Relaxed structures from a DFT study of an adatom of Sb on free-standing monolayer 1T-PtSe2

They can include metastable forms and reference structures, such as a clean host or a free molecule. Learned potentials proposed many of the starting structures, and made any amorphous part.

A slab (Pt25SbSe50, charge +2, net moment 1 μB), relaxed in r2SCAN+rVV10:
76
Lattice="18.4222 0 0 -9.2111 15.9541 0 0 0 19" pbc="T T F"
Se 16.459 1.135 7.436
Se 11.027 4.271 7.411
Se 9.187 1.055 7.452
Se 12.897 1.051 7.46
Se 7.322 4.245 7.469
Se 14.75 4.261 7.46
Se -1.823 7.444 7.491
Se 1.838 7.436 7.51
Se 5.512 7.455 7.483
Se 9.197 7.493 7.469
Se 12.892 7.473 7.452
Se 0.007 10.633 7.515
Se 3.691 10.646 7.51
Se -3.675 10.661 7.539
Se -1.858 13.808 7.539
Se 1.854 13.813 7.491
Se 5.429 1.022 7.594
Se 0.02 4.213 7.555
Se 3.644 4.211 7.558
Se 7.387 10.695 7.558
Se 11.041 10.744 7.594
Se 5.574 13.832 7.555
Se -5.537 13.834 7.702
Se 1.812 0.974 7.753
Se 9.275 13.9 7.753
Pt 12.864 3.211 8.743
Pt 7.375 0 8.833
Pt 11.047 0.011 8.779
Pt 14.7 0.047 8.831
Pt 9.196 3.197 8.763
Pt 16.521 3.202 8.831
Pt 0.003 6.374 8.842
Pt 3.688 6.38 8.829
Pt 7.363 6.386 8.789
Pt 11.041 6.394 8.763
Pt 14.726 6.384 8.78
Pt -5.523 9.57 8.833
Pt -1.83 9.563 8.836
Pt 1.85 9.569 8.832
Pt 5.531 9.572 8.829
Pt 0.015 12.76 8.836
Pt 3.694 12.767 8.842
Pt 18.265 0.092 8.943
Pt 1.866 3.177 8.942
Pt 5.522 3.188 8.861
Pt 9.212 9.58 8.861
Pt -3.653 12.746 8.927
Pt 7.394 12.751 8.942
Pt -7.334 12.752 9.068
Pt -5.498 15.931 9.068
Se 7.395 2.142 10.142
Se 11.041 2.155 10.082
Se 14.658 2.174 10.142
Se 5.549 5.329 10.146
Se 9.212 5.319 10.092
Se 12.866 5.316 10.082
Se -3.69 8.479 10.13
Se 3.7 8.501 10.144
Se 7.372 8.486 10.146
Se 11.055 8.481 10.142
Se 0.024 14.912 10.13
Se -1.874 5.332 10.153
Se 1.857 5.345 10.19
Se 0.009 8.497 10.155
Se -1.791 11.672 10.19
Se 1.858 11.7 10.155
Se 5.511 11.676 10.19
Se 3.657 14.913 10.152
Se 3.723 2.169 10.299
Se -5.461 11.61 10.268
Se 9.196 11.647 10.298
Se -3.573 14.881 10.268
Se -0.026 2.3 10.352
Se 7.207 14.829 10.352
Se -6.813 14.571 10.769
Sb -8.968 15.815 11.589

A slab (Pt25SbSe50, charge +2, net moment 1 μB), relaxed in r2SCAN+rVV10:
76
Lattice="18.4222 0 0 -9.2111 15.9541 0 0 0 19" pbc="T T F"
Se 7.369 4.255 7.119
Se 11.078 4.253 7.121
Se 9.222 7.468 7.121
Se 5.51 1.042 7.209
Se 9.209 1.043 7.157
Se 12.913 1.045 7.183
Se 1.879 1.085 7.235
Se 16.593 1.063 7.249
Se 14.795 4.229 7.231
Se 3.657 4.252 7.21
Se -1.818 7.441 7.223
Se 1.822 7.437 7.227
Se 5.507 7.454 7.157
Se 12.922 7.461 7.161
Se -0.006 10.633 7.226
Se 3.67 10.638 7.201
Se -3.677 10.66 7.222
Se 7.361 10.66 7.183
Se 11.06 10.698 7.231
Se -1.86 13.814 7.226
Se 1.836 13.814 7.2
Se 5.532 13.83 7.217
Se 9.216 13.838 7.248
Se 0 4.226 7.292
Se -5.551 13.842 7.292
Pt 9.222 3.196 8.448
Pt 7.378 6.389 8.448
Pt 11.058 6.385 8.45
Pt 0.004 0.002 8.545
Pt 7.378 0.006 8.518
Pt 11.052 -0.001 8.502
Pt 14.726 0.001 8.548
Pt 5.558 3.209 8.485
Pt 12.891 3.194 8.486
Pt 3.694 6.388 8.518
Pt 14.735 6.378 8.513
Pt -1.844 9.572 8.547
Pt 1.84 9.572 8.541
Pt 5.525 9.572 8.502
Pt 9.211 9.567 8.486
Pt 12.891 9.573 8.512
Pt -0.002 12.762 8.541
Pt 3.679 12.76 8.53
Pt 7.364 12.753 8.548
Pt 3.723 0.044 8.598
Pt 1.899 3.203 8.598
Pt 16.538 3.19 8.618
Pt 0 6.38 8.58
Pt 11.031 12.728 8.616
Pt -3.686 12.765 8.579
Se 11.047 2.148 9.795
Se 7.4 2.159 9.804
Se 5.569 5.33 9.804
Se 9.221 5.324 9.764
Se 12.867 5.321 9.813
Se -3.709 8.495 9.837
Se 3.703 8.506 9.842
Se 7.383 8.494 9.795
Se 11.041 8.484 9.812
Se 0.006 14.909 9.842
Se 14.679 2.124 9.886
Se 3.765 2.174 9.89
Se -1.87 5.333 9.903
Se 1.874 5.341 9.902
Se -0.002 8.515 9.88
Se -5.529 11.669 9.902
Se -1.839 11.696 9.879
Se 1.845 11.702 9.861
Se 5.521 11.685 9.851
Se 9.179 11.651 9.886
Se -3.649 14.907 9.902
Se 3.669 14.894 9.851
Se 7.365 14.888 9.884
Se 0.07 2.116 9.951
Se -7.342 14.956 9.954
Sb 0.729 0.42 11.881

A slab (Pt25SbSe50, charge +2, net moment 3 μB), relaxed in r2SCAN+rVV10:
76
Lattice="18.4222 0 0 -9.2111 15.9541 0 0 0 19" pbc="T T F"
Se 3.686 4.24 7.42
Se 7.364 4.199 7.383
Se 11.039 4.239 7.42
Se 5.528 7.44 7.39
Se 9.199 7.437 7.386
Se 1.833 1.036 7.546
Se 5.502 1.004 7.495
Se 9.223 1.005 7.496
Se 12.885 1.04 7.545
Se -0.03 4.251 7.5
Se 14.753 4.251 7.501
Se -1.848 7.472 7.478
Se 1.834 7.481 7.452
Se 12.892 7.478 7.45
Se -3.699 10.658 7.519
Se 0.003 10.66 7.521
Se 7.362 10.715 7.548
Se -1.849 13.807 7.53
Se 3.688 10.71 7.564
Se 11.037 10.706 7.558
Se -5.601 13.815 7.608
Se 1.903 13.817 7.612
Se 16.572 1.033 7.72
Se 5.645 13.839 7.918
Se 9.075 13.835 7.916
Pt 7.363 6.339 8.694
Pt 3.694 6.38 8.732
Pt 11.033 6.38 8.732
Pt 1.855 3.211 8.794
Pt 5.523 3.168 8.751
Pt 9.203 3.168 8.753
Pt 12.869 3.212 8.797
Pt -3.697 6.406 8.795
Pt 0.001 6.406 8.795
Pt 5.52 9.532 8.794
Pt 9.207 9.53 8.791
Pt -1.848 9.584 8.828
Pt 1.84 9.583 8.837
Pt 12.885 9.581 8.833
Pt -1.849 15.936 8.834
Pt 3.66 0.001 8.891
Pt 11.063 0.003 8.896
Pt -1.849 3.24 8.901
Pt -3.698 12.764 8.87
Pt 0 12.766 8.873
Pt 3.686 12.76 9.022
Pt 11.037 12.756 9.016
Pt 0.002 0.052 9.099
Pt 14.72 0.055 9.1
Pt 7.361 12.556 9.245
Se 5.536 5.303 10.046
Se 9.19 5.304 10.047
Se 7.362 2.138 10.108
Se 3.696 2.168 10.142
Se 11.029 2.17 10.146
Se 1.869 5.343 10.09
Se 12.858 5.345 10.092
Se -1.848 5.392 10.148
Se 7.364 8.418 10.077
Se -3.695 8.508 10.137
Se -0.001 8.508 10.138
Se 3.685 8.46 10.111
Se 11.041 8.46 10.108
Se -5.493 11.666 10.227
Se -1.849 11.7 10.173
Se 1.794 11.667 10.233
Se -3.685 14.9 10.193
Se -0.014 14.901 10.197
Se 0.056 2.284 10.259
Se 14.669 2.285 10.262
Se -7.335 14.904 10.348
Se 5.39 11.478 10.359
Se 9.331 11.474 10.354
Se 3.637 14.908 10.352
Sb 7.359 15.847 11.032
Se 7.348 13.439 11.617

A slab (Pt25SbSe50, net moment 1 μB), relaxed in r2SCAN+rVV10:
76
Lattice="18.4222 0 0 -9.2111 15.9541 0 0 0 19" pbc="T T F"
Se 9.191 1.087 7.428
Se 12.858 1.078 7.395
Se 16.519 1.099 7.434
Se 11.002 4.284 7.423
Se 14.706 4.279 7.395
Se 12.864 7.45 7.429
Se 7.31 4.255 7.527
Se -1.817 7.432 7.458
Se 1.867 7.422 7.522
Se 5.523 7.447 7.546
Se 9.181 7.495 7.528
Se -3.669 10.643 7.511
Se 0.03 10.618 7.483
Se 3.716 10.625 7.522
Se -1.841 13.81 7.511
Se 1.866 13.811 7.458
Se 5.442 1.048 7.613
Se 0.049 4.211 7.561
Se 3.65 4.196 7.626
Se 7.402 10.695 7.627
Se 11.024 10.716 7.615
Se 5.589 13.804 7.562
Se -5.505 13.813 7.719
Se 1.808 0.93 7.91
Se 9.309 13.921 7.91
Pt 11.043 0.009 8.746
Pt 12.861 3.211 8.719
Pt 14.724 6.385 8.747
Pt 14.679 0.026 8.788
Pt 9.196 3.199 8.786
Pt 16.527 3.228 8.788
Pt 0.006 6.372 8.83
Pt 11.039 6.39 8.786
Pt -5.51 9.549 8.817
Pt -1.816 9.55 8.802
Pt 1.86 9.562 8.83
Pt 0.032 12.751 8.801
Pt 3.696 12.762 8.83
Pt -1.814 15.951 8.816
Pt 5.518 3.178 8.923
Pt 3.687 6.372 8.88
Pt 7.362 6.385 8.859
Pt 5.536 9.574 8.88
Pt 9.217 9.585 8.924
Pt -3.616 12.723 8.913
Pt 1.836 3.172 9.008
Pt 7.382 12.777 9.009
Pt 18.241 0.103 9.143
Pt -7.276 12.715 9.112
Pt -5.439 15.897 9.111
Se 11.051 2.135 10.067
Se 14.667 2.167 10.068
Se -1.888 5.348 10.114
Se 9.224 5.31 10.139
Se 12.887 5.316 10.067
Se -3.666 8.474 10.105
Se 0.008 8.499 10.139
Se 1.854 11.697 10.139
Se 0.039 14.891 10.105
Se 3.636 14.914 10.114
Se 7.413 2.111 10.164
Se 5.54 5.323 10.212
Se 1.831 5.359 10.219
Se 3.687 8.507 10.179
Se 7.37 8.494 10.213
Se 11.089 8.478 10.165
Se -1.754 11.649 10.163
Se 5.484 11.687 10.22
Se -0.135 2.319 10.316
Se -5.383 11.554 10.273
Se -3.487 14.839 10.273
Se 7.134 14.91 10.318
Se 3.716 2.137 10.353
Se 9.218 11.666 10.354
Se -6.569 14.429 10.808
Sb -8.66 15.634 11.605

A slab (Pt25SbSe50, net moment 1 μB), relaxed in r2SCAN+rVV10:
76
Lattice="18.4222 0 0 -9.2111 15.9541 0 0 0 19" pbc="T T F"
Se 3.714 4.236 7.407
Se 7.369 4.211 7.416
Se 11.025 4.237 7.406
Se 5.538 7.43 7.395
Se 9.201 7.43 7.395
Se 1.845 7.475 7.439
Se 12.894 7.475 7.439
Se 1.858 1.034 7.54
Se 5.514 1.006 7.526
Se 9.225 1.006 7.525
Se 12.882 1.034 7.538
Se -0.015 4.255 7.474
Se 14.755 4.255 7.473
Se -1.841 7.481 7.459
Se -3.691 10.669 7.524
Se 0.008 10.669 7.523
Se 3.698 10.701 7.582
Se 7.37 10.711 7.591
Se 11.042 10.701 7.583
Se -5.602 13.815 7.64
Se -1.842 13.821 7.559
Se 1.919 13.815 7.638
Se 16.581 1.054 7.708
Se 5.679 13.835 7.977
Se 9.061 13.836 7.978
Pt 3.692 6.371 8.73
Pt 7.37 6.351 8.726
Pt 11.047 6.371 8.73
Pt 1.866 3.214 8.772
Pt 5.531 3.175 8.774
Pt 9.208 3.175 8.774
Pt 12.874 3.214 8.77
Pt -3.689 6.407 8.771
Pt 0.006 6.407 8.771
Pt 5.514 9.52 8.82
Pt 9.225 9.519 8.821
Pt -5.526 9.575 8.83
Pt -1.841 9.587 8.822
Pt 1.844 9.575 8.829
Pt -1.841 3.258 8.877
Pt -3.692 12.765 8.889
Pt 0.01 12.765 8.888
Pt -1.841 15.942 8.872
Pt -5.551 15.951 8.915
Pt 1.868 15.952 8.913
Pt 3.705 12.748 9.042
Pt 11.034 12.747 9.044
Pt -0.012 0.087 9.099
Pt 14.751 0.087 9.097
Pt 7.37 12.555 9.312
Se 7.37 2.148 10.135
Se 3.688 2.177 10.141
Se 11.051 2.177 10.14
Se 1.862 5.343 10.075
Se 5.529 5.313 10.06
Se 9.21 5.312 10.06
Se 12.878 5.343 10.075
Se -1.842 5.406 10.127
Se 3.676 8.442 10.108
Se 7.369 8.427 10.096
Se 11.063 8.442 10.109
Se -3.683 8.501 10.125
Se 0.001 8.501 10.124
Se 0.062 2.321 10.242
Se 14.677 2.321 10.241
Se -5.485 11.653 10.235
Se -1.841 11.692 10.182
Se 1.802 11.653 10.234
Se -3.682 14.895 10.222
Se 0 14.895 10.221
Se 5.413 11.452 10.37
Se 9.326 11.452 10.371
Se -7.348 14.922 10.353
Se 3.665 14.922 10.351
Sb 7.369 15.951 11.051
Se 7.37 13.558 11.605

A slab (Pt25SbSe50, net moment 3 μB), relaxed in r2SCAN+rVV10:
76
Lattice="18.4222 0 0 -9.2111 15.9541 0 0 0 19" pbc="T T F"
Se 5.55 1.079 7.09
Se 9.209 1.062 7.09
Se 12.867 1.081 7.085
Se 0 4.249 7.137
Se 3.674 4.253 7.122
Se 7.365 4.257 7.091
Se 11.054 4.258 7.09
Se 14.748 4.252 7.121
Se -1.84 7.447 7.127
Se 1.84 7.447 7.127
Se 9.21 7.42 7.09
Se 5.524 7.456 7.122
Se 12.898 7.455 7.121
Se -3.689 10.64 7.137
Se 0 10.635 7.127
Se 3.69 10.64 7.137
Se -1.85 13.821 7.121
Se 1.85 13.821 7.121
Se 1.839 1.049 7.162
Se 16.582 1.047 7.164
Se 7.38 10.647 7.161
Se 11.042 10.647 7.161
Se -5.541 13.833 7.162
Se 5.543 13.834 7.164
Se 9.211 13.827 7.166
Pt 7.371 0.004 8.428
Pt 11.05 0.004 8.426
Pt 5.531 3.193 8.429
Pt 9.21 3.192 8.413
Pt 12.89 3.193 8.426
Pt -3.685 6.382 8.445
Pt 3.684 6.382 8.446
Pt 7.37 6.379 8.429
Pt 11.052 6.379 8.428
Pt 0 12.765 8.445
Pt 0.001 0.002 8.494
Pt 3.71 0.015 8.46
Pt 14.71 0.017 8.459
Pt 1.844 3.191 8.464
Pt 16.578 3.191 8.463
Pt 0 6.382 8.454
Pt 9.211 9.544 8.46
Pt -5.528 9.571 8.463
Pt -1.842 9.573 8.454
Pt 1.842 9.573 8.453
Pt 5.528 9.572 8.464
Pt -7.367 12.762 8.493
Pt -3.684 12.766 8.463
Pt 3.684 12.766 8.463
Pt 7.368 12.762 8.494
Se 7.376 2.133 9.746
Se 11.045 2.133 9.745
Se 9.211 5.31 9.746
Se 0 2.138 9.8
Se 3.704 2.138 9.777
Se 14.716 2.139 9.775
Se -1.846 5.322 9.776
Se 1.846 5.323 9.777
Se 5.532 5.316 9.759
Se 12.889 5.315 9.758
Se -3.683 8.504 9.776
Se 0 8.51 9.777
Se 3.683 8.505 9.777
Se 7.37 8.488 9.777
Se 11.053 8.488 9.776
Se -5.517 11.695 9.8
Se -1.837 11.702 9.776
Se 1.837 11.702 9.776
Se 5.518 11.696 9.8
Se -3.666 14.903 9.777
Se 0 14.899 9.758
Se 3.664 14.904 9.775
Se 9.212 11.736 9.858
Se -7.401 14.871 9.859
Se 7.409 14.868 9.866
Sb 9.199 13.84 11.915

A slab (Pt25SbSe50, net moment 1 μB), relaxed in r2SCAN+rVV10:
76
Lattice="18.4222 0 0 -9.2111 15.9541 0 0 0 19" pbc="T T F"
Se 9.182 1.099 7.432
Se 12.848 1.091 7.398
Se 16.507 1.112 7.433
Se 10.992 4.296 7.425
Se 14.696 4.291 7.396
Se 12.855 7.463 7.43
Se 7.301 4.268 7.529
Se -1.826 7.444 7.459
Se 1.858 7.435 7.523
Se 5.514 7.459 7.548
Se 9.171 7.507 7.529
Se 0.022 10.631 7.485
Se 3.707 10.638 7.525
Se -3.678 10.655 7.513
Se -1.849 13.822 7.514
Se 1.858 13.824 7.461
Se 5.434 1.06 7.615
Se 0.041 4.223 7.562
Se 3.641 4.208 7.628
Se 7.392 10.707 7.628
Se 11.016 10.728 7.615
Se 5.58 13.817 7.564
Se -5.513 13.825 7.72
Se 1.799 0.942 7.91
Se 9.3 13.933 7.91
Pt 12.851 3.223 8.721
Pt 14.715 6.398 8.748
Pt 7.389 0.009 8.819
Pt 11.034 0.022 8.75
Pt 14.67 0.039 8.79
Pt 9.187 3.211 8.788
Pt 16.518 3.24 8.789
Pt -0.002 6.384 8.83
Pt 11.03 6.402 8.787
Pt -5.518 9.561 8.817
Pt -1.824 9.562 8.803
Pt 1.851 9.574 8.832
Pt 0.024 12.763 8.804
Pt 3.687 12.774 8.833
Pt 5.509 3.191 8.925
Pt 3.678 6.384 8.881
Pt 7.353 6.398 8.86
Pt 5.527 9.587 8.882
Pt 9.208 9.598 8.925
Pt -3.624 12.735 8.915
Pt 1.827 3.183 9.009
Pt 7.373 12.789 9.01
Pt 18.231 0.116 9.141
Pt -7.285 12.727 9.113
Pt -5.448 15.909 9.113
Se 11.042 2.148 10.07
Se 14.658 2.18 10.069
Se 9.215 5.323 10.14
Se 12.879 5.329 10.068
Se -1.896 5.36 10.115
Se -3.675 8.486 10.106
Se -0.001 8.511 10.14
Se 1.846 11.709 10.141
Se 0.03 14.903 10.109
Se 3.627 14.927 10.117
Se 7.403 2.123 10.167
Se 5.531 5.335 10.214
Se 1.822 5.371 10.22
Se 3.678 8.519 10.18
Se 7.362 8.507 10.214
Se 11.08 8.491 10.166
Se -1.763 11.66 10.165
Se 5.476 11.7 10.222
Se -0.145 2.331 10.317
Se -5.392 11.566 10.274
Se -3.496 14.851 10.275
Se 7.126 14.923 10.318
Se 3.708 2.149 10.354
Se 9.21 11.679 10.355
Se -6.578 14.441 10.809
Sb -8.669 15.648 11.604

A slab (Pt25SbSe50, charge +1), relaxed in r2SCAN+rVV10:
76
Lattice="18.4222 0 0 -9.2111 15.9541 0 0 0 19" pbc="T T F"
Se 16.431 1.149 7.441
Se 9.176 1.09 7.49
Se 12.834 1.087 7.461
Se 11.016 4.308 7.493
Se 1.838 13.812 7.528
Se 14.769 4.249 7.552
Se 7.314 4.276 7.569
Se -1.814 7.418 7.585
Se 1.842 7.417 7.613
Se 5.517 7.457 7.597
Se 9.199 7.523 7.601
Se 12.894 7.468 7.556
Se -3.675 10.649 7.627
Se 0.008 10.614 7.582
Se 3.694 10.625 7.582
Se -1.86 13.808 7.6
Se 5.558 13.814 7.592
Se 5.433 1.05 7.671
Se 0.042 4.184 7.69
Se 3.631 4.204 7.689
Se 7.405 10.701 7.675
Se 11.038 10.762 7.728
Se -5.518 13.834 7.809
Se 1.807 0.962 7.948
Se 9.297 13.95 7.939
Pt 11.021 0.016 8.812
Pt 14.636 0.036 8.836
Pt 9.194 3.214 8.836
Pt 12.854 3.217 8.8
Pt 7.384 0.007 8.886
Pt 16.521 3.177 8.914
Pt 0.009 6.357 8.95
Pt 3.69 6.38 8.944
Pt 7.366 6.403 8.909
Pt 11.043 6.406 8.875
Pt 14.736 6.365 8.875
Pt -1.824 9.548 8.915
Pt -5.514 9.568 8.938
Pt 1.85 9.561 8.912
Pt 5.531 9.583 8.929
Pt 0.015 12.753 8.888
Pt 3.679 12.764 8.885
Pt 5.527 3.196 8.968
Pt 9.216 9.608 9.001
Pt -3.633 12.739 9.013
Pt 7.375 12.789 9.032
Pt 18.164 0.14 9.07
Pt 1.869 3.171 9.111
Pt -7.303 12.775 9.211
Pt -5.45 15.928 9.18
Se 11.037 2.148 10.126
Se 7.412 2.134 10.214
Se 14.635 2.141 10.17
Se 9.217 5.322 10.197
Se 12.872 5.308 10.175
Se -3.676 8.468 10.22
Se 0.011 8.496 10.242
Se 3.697 8.514 10.241
Se 1.852 11.702 10.213
Se 0.025 14.904 10.18
Se 3.615 14.911 10.178
Se -1.869 5.31 10.257
Se 5.554 5.336 10.262
Se 1.863 5.364 10.32
Se 7.365 8.507 10.268
Se 11.07 8.493 10.265
Se -1.77 11.659 10.262
Se 5.488 11.701 10.258
Se 7.097 14.911 10.345
Se 3.758 2.161 10.423
Se -5.42 11.6 10.377
Se 9.183 11.699 10.423
Se -3.507 14.868 10.354
Se 0.005 2.332 10.571
Se -6.63 14.546 10.891
Sb -8.828 15.781 11.559

A slab (Pt25SbSe50, charge +1, net moment 2 μB), relaxed in r2SCAN+rVV10:
76
Lattice="18.4222 0 0 -9.2111 15.9541 0 0 0 19" pbc="T T F"
Se 9.186 1.073 7.4
Se 12.863 1.073 7.369
Se 16.525 1.097 7.414
Se 11.012 4.279 7.377
Se 14.715 4.279 7.369
Se -1.824 7.444 7.43
Se 12.876 7.465 7.4
Se 1.854 13.813 7.43
Se 0.042 4.22 7.503
Se 3.646 4.213 7.547
Se 7.319 4.254 7.456
Se 1.85 7.436 7.476
Se 5.515 7.453 7.476
Se 9.188 7.491 7.456
Se 0.014 10.629 7.459
Se 3.698 10.635 7.476
Se -3.677 10.655 7.482
Se 7.387 10.692 7.548
Se -1.854 13.813 7.482
Se 5.578 13.809 7.503
Se 5.441 1.044 7.552
Se 11.029 10.722 7.553
Se -5.528 13.829 7.653
Se 1.813 0.971 7.758
Se 9.278 13.9 7.758
Pt 11.043 0.011 8.719
Pt 14.702 0.033 8.742
Pt 9.196 3.2 8.735
Pt 12.863 3.21 8.685
Pt 16.535 3.207 8.742
Pt 11.039 6.392 8.735
Pt 14.724 6.386 8.719
Pt 7.382 0.001 8.783
Pt 5.519 3.188 8.846
Pt 0.002 6.376 8.788
Pt 3.684 6.38 8.815
Pt 7.361 6.388 8.784
Pt -5.52 9.562 8.784
Pt -1.829 9.561 8.777
Pt 1.85 9.569 8.792
Pt 5.529 9.575 8.815
Pt 9.21 9.582 8.846
Pt 0.018 12.759 8.777
Pt 3.691 12.766 8.789
Pt 1.849 3.183 8.926
Pt -3.644 12.741 8.873
Pt 7.38 12.764 8.926
Pt 18.288 0.078 9.009
Pt -7.318 12.735 9.026
Pt -5.476 15.926 9.026
Se 11.048 2.145 10.032
Se 14.673 2.166 10.046
Se 12.879 5.315 10.032
Se 7.401 2.13 10.111
Se -1.882 5.326 10.072
Se 5.541 5.328 10.138
Se 9.217 5.316 10.076
Se -3.681 8.478 10.076
Se 0.001 8.499 10.105
Se 3.689 8.508 10.124
Se 7.369 8.493 10.138
Se 11.068 8.482 10.111
Se -1.784 11.667 10.133
Se 1.852 11.705 10.105
Se 0.029 14.905 10.076
Se 3.659 14.923 10.072
Se 1.838 5.355 10.162
Se -5.44 11.592 10.217
Se 5.493 11.687 10.162
Se -3.547 14.871 10.217
Se 3.717 2.154 10.273
Se -0.083 2.285 10.269
Se 9.205 11.66 10.274
Se 7.192 14.886 10.269
Se -6.731 14.524 10.721
Sb -8.795 15.716 11.631

A slab (Pt25SbSe50, charge +1), relaxed in r2SCAN+rVV10:
76
Lattice="18.4222 0 0 -9.2111 15.9541 0 0 0 19" pbc="T T F"
Se 9.198 1.062 7.242
Se 12.893 1.065 7.249
Se 7.362 4.259 7.248
Se 11.048 4.267 7.242
Se 16.599 1.041 7.334
Se 5.522 1.056 7.28
Se 3.668 4.25 7.29
Se 0.007 4.25 7.307
Se 14.743 4.259 7.266
Se 1.841 7.446 7.299
Se -1.837 7.451 7.294
Se 5.523 7.462 7.29
Se 9.215 7.453 7.28
Se 12.895 7.468 7.287
Se -3.695 10.643 7.333
Se -0.002 10.629 7.293
Se 3.692 10.633 7.307
Se -1.862 13.817 7.287
Se 1.841 13.821 7.266
Se 5.556 13.823 7.334
Se 1.818 1.04 7.367
Se 7.377 10.67 7.367
Se 11.058 10.736 7.443
Se -5.61 13.773 7.442
Se 9.226 13.819 7.483
Pt 7.375 0.005 8.594
Pt 11.045 0.004 8.576
Pt 14.713 0.015 8.62
Pt 1.841 3.196 8.647
Pt 5.531 3.192 8.592
Pt 9.21 3.192 8.567
Pt 12.888 3.196 8.576
Pt 16.57 3.199 8.618
Pt -3.686 6.383 8.604
Pt 0 6.383 8.623
Pt 3.685 6.382 8.614
Pt 7.37 6.378 8.592
Pt 11.053 6.375 8.594
Pt -1.838 9.57 8.63
Pt 1.842 9.572 8.623
Pt 5.522 9.572 8.647
Pt -0.001 12.764 8.604
Pt 3.673 12.769 8.618
Pt 3.715 0 8.657
Pt 18.381 0.028 8.736
Pt 9.227 9.546 8.657
Pt -5.521 9.569 8.667
Pt -3.678 12.76 8.667
Pt 7.325 12.785 8.736
Pt -7.367 12.763 8.876
Se 3.715 2.139 9.948
Se 7.384 2.135 9.909
Se 11.045 2.132 9.894
Se 14.708 2.144 9.928
Se -1.856 5.321 9.934
Se 5.54 5.311 9.917
Se 9.212 5.302 9.909
Se 12.886 5.312 9.913
Se 0.002 8.508 9.948
Se 3.68 8.5 9.95
Se 7.374 8.477 9.948
Se 1.833 11.71 9.934
Se 0.001 14.902 9.913
Se 3.656 14.908 9.928
Se -0.025 2.185 9.996
Se 1.848 5.327 9.95
Se -3.675 8.489 9.952
Se 11.057 8.47 9.97
Se -1.82 11.702 9.952
Se 5.464 11.693 9.996
Se -3.649 14.907 9.97
Se 7.305 14.928 10.041
Se -5.443 11.652 10.084
Se 9.031 11.623 10.164
Se -7.392 15.085 10.164
Sb 10.366 13.161 11.758

A slab (Pt25SbSe50, charge +1), relaxed in r2SCAN+rVV10:
76
Lattice="18.4222 0 0 -9.2111 15.9541 0 0 0 19" pbc="T T F"
Se 7.367 4.254 7.249
Se 11.064 4.252 7.239
Se 12.901 7.449 7.245
Se 9.214 7.457 7.239
Se 5.494 1.058 7.338
Se 9.209 1.056 7.265
Se 12.913 1.051 7.285
Se 3.663 4.23 7.338
Se 14.742 4.245 7.278
Se -1.827 7.439 7.288
Se 1.834 7.439 7.307
Se 5.519 7.448 7.266
Se 0 10.636 7.298
Se 3.677 10.641 7.293
Se 11.047 10.645 7.279
Se -3.683 10.654 7.289
Se 7.367 10.659 7.286
Se -1.853 13.823 7.308
Se 1.842 13.819 7.293
Se 5.535 13.832 7.333
Se 16.663 1.008 7.444
Se 0.024 4.227 7.37
Se -5.538 13.862 7.372
Se 9.204 13.927 7.445
Se 1.825 1.054 7.491
Pt 7.378 0.004 8.62
Pt 11.053 0 8.602
Pt 5.549 3.205 8.623
Pt 9.217 3.194 8.574
Pt 12.887 3.194 8.591
Pt -0.001 6.385 8.647
Pt 3.693 6.389 8.619
Pt 7.374 6.386 8.574
Pt 11.053 6.382 8.564
Pt 14.732 6.381 8.589
Pt -1.845 9.571 8.612
Pt 1.84 9.572 8.622
Pt 5.526 9.573 8.603
Pt 9.21 9.565 8.592
Pt 12.892 9.568 8.59
Pt -3.682 12.762 8.649
Pt -0.002 12.762 8.622
Pt 3.677 12.76 8.629
Pt 3.727 0.022 8.742
Pt 1.882 3.218 8.742
Pt 16.547 3.188 8.658
Pt 11.034 12.736 8.659
Pt 7.36 12.759 8.668
Pt 5.518 15.949 8.667
Pt 9.206 15.951 8.883
Se 7.397 2.145 9.929
Se 11.05 2.138 9.91
Se -1.875 5.329 9.947
Se 5.555 5.335 9.929
Se 9.218 5.323 9.891
Se 12.879 5.325 9.906
Se -3.7 8.5 9.914
Se -0.009 8.517 9.949
Se 3.696 8.512 9.933
Se 7.376 8.501 9.911
Se 11.051 8.492 9.907
Se -5.534 11.666 9.949
Se -1.839 11.689 9.949
Se 1.837 11.697 9.947
Se 0.008 14.9 9.934
Se 14.698 2.143 9.969
Se 3.749 2.165 10.047
Se 1.865 5.377 9.999
Se 5.515 11.678 9.952
Se 9.204 11.659 9.97
Se -3.623 14.882 10
Se 3.659 14.892 9.951
Se 7.281 14.841 10.085
Se 0.022 2.321 10.169
Se -7.19 14.812 10.17
Sb 0.68 0.393 11.761
